Hexagonal Mn6BSi2 from first principles

This crystal was derived from Mn6BGe2 (P-62m; itself a constructed crystal) by replacing Ge by Si.

How was it computed?
r2SCAN: meta-GGA DFT (VASP), gave the structure
PBEsol: plane-wave DFT (Quantum ESPRESSO), relaxed for itself
MACE-MPA-0: machine-learned potential, relaxed for itself
SOGGA: plane-wave DFT (VASP), relaxed for itself

Computing times, on virtual CPUs of a shared AMD EPYC server
Method | k-points | One run
r2SCAN (VASP) | 6×6×11 | not given
PBEsol (Quantum ESPRESSO) | 6×6×11 | 2.8 min on 8 CPUs
SOGGA (VASP) | 6×6×11 | not given
MACE-MPA-0 | n/a | under 1 s on 1 CPU
PBEsol+DMFT (w2dynamics) | 14×8×8 | not given
One run is the wall time to compute the 9-atom cell from scratch, at fixed geometry with those k-points, plus any analysis of its bands, orbitals and charges, which differs between methods. DMFT's k-points and times are for primitive cells, which can have fewer atoms, and one run covers its bands and all the iterations of its loop.

r2SCAN tends to overstate a metal's moments. The formation energy's elemental references include antiferromagnetic fcc Mn. SOGGA is a GGA for solids, which keeps the gradient expansion to second order. The density of states is a broadened average over interpolated bands, and can be 20% or more from the value at the Fermi level itself. The spins were started parallel, and another order may lie lower.

Where are the atoms?
{"space_group": "P-62m (No. 189)", "abc_angstrom": [6.383, 6.383, 3.06], "angles": [90, 90, 120], "sites": [["B", "1b", 0, 0, 0.5], ["Mn", "3f", 0, 0.2412, 0], ["Mn", "3g", 0, 0.6032, 0.5], ["Si", "2c", 0.3333, 0.6667, 0]]}

What does the calculation predict?
Property | r2SCAN | PBEsol | MACE-MPA-0 | SOGGA
Formation energy (eV/atom) | −0.323 | −0.387 | −0.396 | −0.436
Spin moment per atom (μB) | 1.99 | 0.80 | n/a | 0.80
Volume per atom (Å³) | 12.00 | 10.42 | 10.94 | 10.34
Bulk modulus (GPa) | n/a | n/a | 141 | n/a
Density of states within 0.4 eV of E_F (states/eV per atom) | 0.49 | 0.95 | n/a | 0.95

It has no band gap in r2SCAN, and the states at the Fermi level are mainly Mn d. Dynamical mean-field theory (PBEsol+DMFT in w2dynamics; U = 6 eV and J = 0.76 eV on Mn d) describes the paramagnet at 600 K. Such results depend on U and J. The paramagnet is a bad metal, in which d electrons of Mn scatter too strongly to form quasiparticles, so it has no mass enhancement. It has unscreened d moments of up to 2.5 μB.

What is known of its stability?
At 0 K, MACE-MPA-0 finds it unstable, with imaginary vibration in a supercell of 18 atoms (down to 56i cm⁻¹).